Relaxed structures: amorphous Ga43Sn42Zn9Al6 oxide

A learned potential made each cell by melting and quenching, and DFT then relaxed it at 0 K.

A cell of the glass, with its volume free (Al2Ga16O62Sn16Zn3), relaxed in r2SCAN+rVV10:
99
Lattice="10.7524 0 0 0 10.7524 0 0 0 10.7524" pbc="T T T"
O 4.953 0.921 0.146
O 10.362 1.093 0.065
Sn 6.006 9.899 0.128
O 4.937 5.836 0.422
O 2.128 5.945 0.601
O 7.945 10.357 0.64
O 2.498 2.979 0.696
O 10.595 4.079 0.765
O 7.752 4.539 0.784
O 9.568 7.336 0.825
Sn 2.965 7.897 0.953
Al 4.116 2.251 1.085
O 2.441 9.889 1.295
Sn 0.229 6 1.367
Ga 6.035 4.832 1.622
Zn 8.761 8.979 1.742
O 10.541 9.833 1.784
Ga 9.057 3.84 1.946
O 5.612 9.624 2.013
O 4.649 3.678 2.234
O 1.149 7.476 2.32
O 9.535 2.13 2.425
O 3.738 1.31 2.579
O 3.895 7.597 2.616
O 6.536 6.224 2.718
Ga 10.437 0.578 2.799
O 6.807 1.217 2.805
O 10.021 5.163 3.046
Ga 2.794 10.432 3.038
Sn 5.78 8.025 3.093
O 7.622 3.859 3.275
O 7.863 8.472 3.373
O 1.319 0.799 3.596
Ga 3.586 3.951 3.815
Sn 5.244 1.167 3.907
Zn 7.94 5.693 3.885
Sn 8.184 2.037 3.978
Ga 1.008 7.802 4.095
O 9.258 0.28 4.24
O 4.371 10.187 4.271
O 1.762 3.442 4.361
O 3.55 5.601 4.426
O 2.149 9.162 4.399
Ga 0.208 4.457 4.678
Ga 8.682 9.37 4.776
O 4.453 2.726 4.942
O 9.689 2.99 5.032
O 0.754 6.225 5.029
Ga 1.61 1.758 5.146
O 5.595 7.71 5.066
O 10.244 8.434 5.159
O 6.823 1.8 5.497
O 8.368 6.079 5.645
Ga 4.463 6.317 5.776
Sn 3.37 9.527 5.988
O 2.84 0.789 6.178
O 7.562 9.585 6.166
Ga 5.693 3.131 6.34
O 5.706 4.966 6.322
Sn 10.112 6.822 6.406
Al 6.172 8.62 6.492
O 3.323 7.545 6.611
O 10.603 4.602 6.745
O 0.609 1.712 6.759
Sn 9.6 2.713 7.046
O 5.065 9.873 6.958
Zn 6.771 0.47 7.134
Ga 7.256 5.75 7.177
O 7.993 3.889 7.514
O 6.024 7.268 7.566
O 2.002 9.467 7.565
Ga 1.746 0.542 7.712
O 8.762 1.019 7.747
O 5.448 2.034 7.747
O 8.7 7.334 7.74
O 0.755 6.806 7.94
Ga 2.355 7.703 8.305
Ga 0.402 5.029 8.49
O 10.124 3.194 9.009
O 3.602 6.294 8.966
O 1.821 4.043 9.143
O 6.829 5.445 9.053
O 6.695 10.73 9.121
O 1.727 0.845 9.514
Ga 5.777 1.902 9.524
Sn 5.527 6.937 9.523
Sn 8.25 4.142 9.601
O 9.694 5.649 9.56
O 9.896 9.497 9.557
Sn 8.641 0.511 9.727
Sn 9.013 7.628 9.666
O 7.585 2.294 10.031
O 1.71 8.323 10.102
Sn 3.366 4.72 10.326
O 7.111 8.021 10.254
O 4.507 8.537 10.331
Sn 0.853 2.627 10.362
O 4.806 3.317 10.37
Sn 0.797 10.054 10.741

A cell of the glass, with its volume free (Al2Ga16O61Sn15Zn4), relaxed in r2SCAN+rVV10:
98
Lattice="10.6118 0 0 0 10.6118 0 0 0 10.6118" pbc="T T T"
O 8.878 6.046 0.014
O 5.863 7.001 0.157
O 3.203 8.022 0.381
O 0.852 4.876 0.533
Sn 7.574 10.027 0.457
Sn 1.845 1.424 0.579
O 5.319 3.201 0.699
O 5.68 10.049 0.937
Ga 7.286 6.351 0.98
O 3.482 5.583 1.139
Ga 10.342 6.147 1.192
Sn 7.364 2.854 1.3
O 3.401 0.325 1.366
Ga 3.761 3.823 1.617
Zn 0.184 3.529 1.837
O 0.722 0.307 1.911
O 0.702 7.519 1.925
Ga 2.547 7.008 1.992
O 9.185 2.419 2.118
O 2.135 2.832 2.145
O 7.231 4.748 2.093
O 8.421 10.008 2.279
Ga 4.972 0.505 2.421
O 8.161 7.101 2.463
O 6.497 1.726 2.734
O 10.044 5.105 2.841
Ga 1.429 9.544 3.046
O 2.894 8.459 3.106
Sn 9.689 0.793 3.219
O 4.523 4.348 3.33
Ga 8.868 8.482 3.472
O 4.13 1.782 3.557
O 2.247 5.864 3.572
O 5.4 9.826 3.638
Ga 2.288 1.915 3.84
Sn 8.253 5.395 3.763
O 10.382 9.491 3.902
O 0.347 2.032 4.227
Zn 0.551 6.316 4.209
Sn 5.647 2.91 4.277
O 2.292 0.087 4.372
O 7.611 3.548 4.563
Zn 3.883 8.955 4.671
O 9.449 6.856 4.804
O 7.617 8.617 4.841
O 8.535 0.669 4.922
Sn 3.338 4.972 4.951
Sn 6.657 10.324 5.08
O 2.291 3.269 5.201
O 7.146 6.05 5.339
O 6.033 1.567 5.714
O 4.958 4.039 5.878
O 9.922 4.189 5.878
Al 8.166 7.441 6.132
Sn 0.621 2.655 6.249
O 1.371 5.947 6.224
O 4.034 6.428 6.203
O 2.352 8.646 6.18
O 5.017 9.564 6.182
Ga 2.164 10.436 6.247
Ga 8.231 3.342 6.293
O 0.56 0.649 6.616
O 9.305 8.761 6.799
Sn 9.164 0.148 6.859
Sn 5.848 5.579 6.869
O 3.402 0.953 7.004
Ga 10.457 5.523 7.106
O 7.153 10.463 7.156
Ga 5.315 0.796 7.337
O 9.186 2.139 7.347
O 6.699 7.396 7.364
Sn 2.394 7.157 7.517
O 7.397 4.364 7.576
O 9.011 6.524 7.722
Ga 5.526 8.705 7.739
O 1.655 3.079 7.933
Ga 3.084 2.02 8.54
O 4.997 2.237 8.499
O 4.033 7.86 8.538
O 10.357 4.539 8.673
O 0.863 7.753 8.722
O 5.192 5.144 8.783
Sn 9.656 8.384 8.751
O 9.637 10.432 8.844
O 2.49 5.618 8.945
O 5.313 10.129 8.914
Ga 8.595 5.007 9.06
O 2.541 0.392 9.549
Zn 9.45 1.657 9.502
Ga 5.764 3.534 9.496
Al 1.335 4.135 9.555
Sn 4.103 6.393 10.022
O 7.557 3.773 10.055
O 2.814 3.068 10.21
O 8.237 8.454 10.154
O 0.306 2.435 10.39
Sn 3.976 9.748 10.387
O 7.793 1.295 10.56

A cell of the glass, with its volume free (Al2Ga16O62Sn16Zn3), relaxed in r2SCAN+rVV10:
99
Lattice="10.6438 0 0 0 10.6438 0 0 0 10.6438" pbc="T T T"
Sn 0.233 0.48 0.054
O 5.914 3.487 0.167
Ga 6.018 9.522 0.292
O 1.604 7.067 0.398
O 3.453 2.473 0.55
O 9.012 7.422 0.86
O 9.187 1.369 1.019
Sn 5.19 1.675 1.001
O 8.732 4.367 1.082
O 4.555 10.292 1.162
Sn 0.197 8.206 1.346
O 4.071 5.251 1.393
Sn 10.299 3.162 1.551
O 7.112 9.371 1.833
O 0.96 1.587 2.04
O 1.337 4.262 2.028
Sn 2.309 6.06 2.011
O 6.878 6.274 1.996
O 9.921 9.863 2.108
O 1.73 9.626 2.237
O 6.798 1.783 2.299
Zn 2.611 2.795 2.323
Ga 7.907 7.767 2.319
O 3.832 7.599 2.371
Ga 3.542 9.414 2.437
Sn 8.165 0.317 2.544
Ga 7.822 4.695 2.735
O 4.248 1.971 2.934
O 0.618 6.99 2.916
Sn 5.15 6.132 3.022
O 9.269 3.457 3.311
O 6.047 4.254 3.353
Sn 0.588 0.241 3.478
O 3.343 5.481 3.792
O 8.892 8.059 3.852
O 9.374 0.85 4.085
Sn 5.866 2.338 4.059
O 3.946 9.992 4.139
O 6.854 0.101 4.423
O 8.181 5.475 4.426
O 6.114 7.543 4.352
Al 0.044 7.691 4.487
O 1.799 1.764 4.665
O 0.452 9.453 4.821
Ga 3.345 0.769 5.141
Zn 5.51 9.323 5.142
O 7.39 2.603 5.297
Sn 9.043 3.812 5.312
O 1.674 7.415 5.339
Ga 2.871 6.06 5.451
Sn 7.867 7.226 5.45
O 4.731 1.876 5.68
O 0.261 4.456 5.8
Sn 8.225 0.661 5.874
O 9.841 7.028 5.928
Ga 1.541 3.123 6.027
Ga 1.594 9.061 6.257
O 2.841 4.411 6.364
O 9.604 2.136 6.47
O 2.667 10.475 6.55
O 8.725 9.515 6.601
O 3.999 6.695 6.731
O 8.538 4.845 6.979
O 6.783 6.937 7.138
O 5.25 9.412 7.063
Ga 5.55 2.148 7.394
O 7.014 0.993 7.504
Sn 10.337 5.907 7.555
O 1.368 2.38 7.715
O 5.651 3.918 7.664
Ga 6.91 5.172 7.779
O 0.695 8.974 7.82
Ga 3.189 5.397 7.984
Sn 5.077 7.753 8.125
O 1.584 6.457 8.162
Al 9.585 9.232 8.192
Zn 3.674 10.347 8.216
Sn 10.081 2.642 8.416
O 4.233 1.518 8.534
O 9.401 7.411 8.557
O 9.82 0.6 8.833
O 10.348 4.519 8.914
O 3.425 8.616 9.032
O 4.655 6.002 9.083
Ga 7.835 0.678 9.189
Ga 1.667 8.051 9.239
O 8.218 2.611 9.263
Sn 2.538 2.267 9.399
O 2.995 4.19 9.383
O 8.26 9.469 9.438
O 7.432 5.629 9.516
O 2.032 0.411 9.825
Ga 8.045 7.473 9.832
O 6.169 8.028 9.934
O 0.476 2.545 10.33
Ga 7.641 3.992 10.303
O 0.312 9.14 10.256
O 6.4 0.614 10.383
Ga 4.532 4.66 10.368

A cell of the glass, with its volume free (Al3Ga15O60Sn15Zn3), relaxed in r2SCAN+rVV10:
96
Lattice="10.4759 0 0 0 10.4759 0 0 0 10.4759" pbc="T T T"
O 4.457 5.113 0.116
Sn 5.666 6.969 0.173
Sn 7.394 3.904 0.325
O 9.397 7.191 0.252
Ga 7.073 10.319 0.327
O 0.889 5.429 0.436
O 7.121 8.429 0.682
Ga 1.918 9.738 0.764
O 7.041 5.854 1.058
O 0.557 0.719 1.156
O 2.005 7.85 1.344
Ga 1.754 2.16 1.479
O 8.427 0.896 1.582
O 6.011 2.976 1.57
Ga 4.4 3.867 1.551
Ga 10.125 4.733 1.585
O 5.832 0.173 1.712
O 4.684 7.915 1.812
Ga 8.348 7.323 1.852
O 8.5 3.823 1.953
O 2.987 10.337 2.124
O 0.509 3.243 2.286
O 3.248 2.704 2.45
Al 4.551 9.661 2.381
Ga 9.851 0.151 2.585
O 9.431 6.07 2.701
Sn 3.213 6.772 2.675
O 4.603 5.178 2.804
Sn 6.736 1.545 2.898
O 9.661 8.859 2.947
O 1.866 5.605 3.321
O 7.387 7.689 3.458
Zn 8.131 4.7 3.862
O 0.053 1.077 4.035
O 7.669 0.043 4.063
Ga 0.011 2.997 4.075
Zn 0.299 6.188 4.125
O 4.964 9.303 4.097
O 5.061 1.568 4.161
Al 3.379 2.335 4.216
O 7.766 2.653 4.228
Ga 5.889 7.705 4.501
O 4.264 6.832 4.619
Ga 4.917 5.056 4.672
O 1.717 2.934 4.822
O 9.86 4.528 4.798
Sn 8.659 8.717 4.767
O 2.828 0.718 4.992
O 6.689 5.346 5.124
O 3.963 3.684 5.404
O 10.008 7.351 5.438
Sn 4.643 0.078 5.597
Sn 8.169 1.259 5.657
Sn 1.023 0.837 5.994
O 7.02 7.955 6.009
O 9.325 10.13 6.094
O 9.963 2.241 6.178
O 1.907 6.053 6.177
Sn 2.164 4.017 6.45
O 6.455 0.425 6.49
O 3.941 8.536 6.898
Sn 6.991 6.201 7.096
Sn 10.471 6.542 7.22
O 2.019 2.203 7.342
O 7.644 2.494 7.283
O 5.047 5.733 7.299
O 1.239 9.917 7.332
O 8.772 5.382 7.433
O 4.191 0.645 7.498
Sn 3.253 6.754 7.588
O 0.547 4.429 7.76
Sn 9.437 3.203 7.93
O 9.548 8.16 8.051
O 3.069 4.705 8.222
Sn 6.208 1.422 8.294
Al 10.349 9.819 8.506
O 1.466 6.905 8.625
O 10.149 1.27 8.699
Sn 4.134 9.447 8.667
Ga 4.851 4.43 8.827
Ga 2.961 1.729 8.861
O 6.829 7.24 8.86
O 4.693 2.579 8.95
O 6.694 4.445 9.011
O 5.909 10.115 9.277
O 4.086 7.582 9.444
Zn 1.601 4.424 9.531
Ga 8.357 8.108 9.51
O 8.678 9.974 9.677
O 3.023 0.105 9.831
O 0.755 9.122 9.941
O 7.299 1.735 9.995
O 9.3 3.41 9.966
Ga 9.299 1.378 10.346
O 2.245 2.747 10.275
Ga 0.792 7.274 10.465

A cell of the glass, with its volume free (Al2Ga16O63Sn16Zn4), relaxed in r2SCAN+rVV10:
101
Lattice="10.7985 0 0 0 10.7985 0 0 0 10.7985" pbc="T T T"
O 6.025 8.994 0.061
Sn 10.652 9.822 0.114
O 1.699 0.147 0.35
Ga 8.196 1.409 0.433
O 5.625 2.712 0.552
Sn 7.335 7.34 0.607
Ga 6.236 4.459 0.712
O 7.904 5.271 0.841
O 5.421 6.195 0.769
O 2.28 6.958 0.923
O 9.578 0.324 1.139
O 0.721 3.561 1.107
Sn 9.587 4.08 1.114
O 10.399 5.947 1.444
Al 3.846 6.442 1.5
Ga 5.797 10.107 1.466
O 4.342 0.36 1.614
O 6.947 0.769 1.691
Ga 2.475 0.555 2.008
O 8.478 2.689 1.999
O 0.283 8.834 1.97
Sn 5.197 2.015 2.41
O 3.153 2.33 2.399
Ga 1.977 3.746 2.401
O 8.089 7.847 2.37
O 3.375 5.015 2.455
O 5.874 3.951 2.628
Ga 1.999 8.075 2.694
Zn 9.986 7.267 2.815
O 3.892 7.596 2.792
Zn 10.42 10.495 2.944
O 6.134 9.405 3.085
O 2.646 9.769 3.11
O 1.083 0.87 3.343
Ga 8.122 1.419 3.371
Al 7.793 8.991 3.767
O 8.713 10.493 3.794
Sn 4.8 4.988 3.93
O 1.08 7.068 4.002
O 6.39 1.64 4.081
O 1.227 3.894 4.094
O 5.923 6.561 4.131
Ga 5.086 8.32 4.116
O 9.362 2.306 4.563
O 9.233 7.674 4.638
Zn 0.507 2.188 4.668
O 3.947 0.907 4.76
Sn 2.371 10.586 4.929
O 7.819 4.802 5.127
O 4.871 3.584 5.315
O 6.888 8.575 5.252
Ga 1.634 5.04 5.441
O 3.407 5.73 5.355
O 0.684 9.619 5.436
O 3.87 8.78 5.451
Sn 7.503 6.704 5.588
Sn 0.196 7.716 5.772
Sn 5.386 1.595 5.89
O 1.292 1.148 6.1
Sn 8.583 3.285 6.057
O 0.103 5.725 6.211
O 7.108 2.237 6.797
Sn 3.88 7.228 6.766
O 2.151 3.893 6.892
Ga 3.983 4.136 6.851
O 5.875 6.527 6.86
O 1.905 7.522 7.071
O 5.843 0.055 7.15
O 9.351 1.117 7.214
O 8.651 6.521 7.242
Sn 0.228 10.663 7.313
O 10.155 8.763 7.406
O 4.563 2.496 7.556
O 9.677 3.661 7.682
Ga 7.62 0.56 7.754
Ga 10.238 5.4 7.945
O 4.009 5.521 8.13
O 2.036 10.456 8.221
O 7.509 9.516 8.33
O 4.22 8.302 8.507
Ga 5.848 5.814 8.614
Sn 8.737 7.96 8.673
Zn 2.252 8.62 8.687
Ga 2.006 3.635 8.759
O 1.002 2.1 8.872
Ga 9.985 2.076 8.873
Sn 5.562 9.706 8.915
O 1.095 5.157 9.174
O 10.18 0.081 9.251
Sn 5.267 2.302 9.436
O 6.989 7.024 9.427
O 7.098 1.174 9.521
O 6.137 4.224 9.471
O 9.767 6.327 9.47
O 4.392 0.399 9.593
Ga 2.44 0.925 9.585
O 3.245 2.726 9.813
O 0.846 8.346 9.936
O 9.135 2.83 10.32
Sn 0.655 6.486 10.63
O 8.944 8.519 10.619

A cell of the glass, with its volume free (Al2Ga16O60Sn15Zn3), relaxed in r2SCAN+rVV10:
96
Lattice="10.5879 0 0 0 10.5879 0 0 0 10.5879" pbc="T T T"
O 2.265 2.129 0.043
O 8.012 6.96 0.091
O 4.681 3.491 0.184
O 0.792 10.276 0.269
O 8.291 10.481 0.355
O 8.359 3.876 0.513
Ga 6.52 3.458 0.622
Sn 9.438 5.562 0.696
O 4.917 7.805 0.873
Ga 4.083 5.114 0.991
Ga 0.985 8.53 0.955
O 5.398 0.395 1.242
O 0.418 6.758 1.179
O 5.893 5.226 1.378
Sn 6.645 7.032 1.69
Ga 2.634 1.762 1.779
Sn 3.99 9.469 1.779
O 10.4 4.313 1.968
O 9.736 1.231 2.188
O 7.032 2.565 2.224
Ga 8.965 3.011 2.169
Ga 8.66 10.217 2.228
O 2.389 8.252 2.264
O 7.339 8.814 2.281
O 10.031 8.909 2.27
O 8.361 6.145 2.439
O 2.535 0.113 2.498
O 3.037 5.069 2.495
Zn 1.21 5.581 2.539
O 4.173 2.393 2.69
Sn 5.788 1.224 3.109
O 1.608 2.627 3.132
Sn 9.486 7.392 3.512
O 4.958 9.859 3.515
O 5.843 7.182 3.591
O 7.516 0.209 3.821
Sn 0.231 1.417 3.899
Ga 1.772 8.978 3.939
Sn 3.204 3.654 3.975
O 9.283 2.883 4.052
O 0.883 7.173 4.069
Ga 6.599 8.952 4.075
O 0.475 10.156 4.491
O 4.881 4.227 4.708
Ga 5.664 5.809 4.729
O 9.549 5.759 4.816
O 8.301 8.261 4.828
O 5.754 1.635 5.099
O 1.798 4.646 5.147
Sn 8.764 4.035 5.581
O 2.699 8.722 5.606
O 3.057 2.42 5.665
O 7.051 5.017 5.753
Ga 7.071 0.527 5.912
O 0.459 1.886 5.879
Sn 0.628 6.126 5.896
O 6.046 9.392 5.895
O 5.024 6.675 6.273
Ga 4.469 8.471 6.277
Ga 1.544 3.28 6.448
O 8.684 10.301 6.456
O 8.375 2.312 6.567
O 10.529 7.983 6.556
Al 8.816 8.492 6.554
Sn 4.717 2.223 6.745
O 10.328 4.395 6.821
Ga 9.915 0.984 6.963
O 7.776 7.206 7.332
O 6.346 1.291 7.536
O 1.846 6.49 7.471
Sn 6.194 5.526 7.578
Sn 1.631 8.612 7.576
O 4.715 4.005 7.769
O 3.667 8.741 7.952
O 0.758 10.49 8.045
O 3.645 1.544 8.342
Al 7.548 2.451 8.277
O 1.641 3.521 8.257
O 7.515 4.227 8.336
O 9.078 9.028 8.643
O 9.425 1.735 8.738
Zn 10.251 3.634 8.697
O 5.688 6.856 9.051
Sn 7.463 7.978 9.112
Sn 3.339 3.317 9.312
Ga 1.454 6.134 9.321
O 6.152 9.462 9.39
O 10.399 5.316 9.537
Zn 2.415 0.436 9.558
O 1.347 7.971 9.575
Ga 4.547 8.403 9.589
Sn 9.866 10.52 9.688
O 6.837 2.084 9.886
O 2.929 5.278 10.079
Ga 6.533 0.376 10.41
O 3.433 9.642 10.429
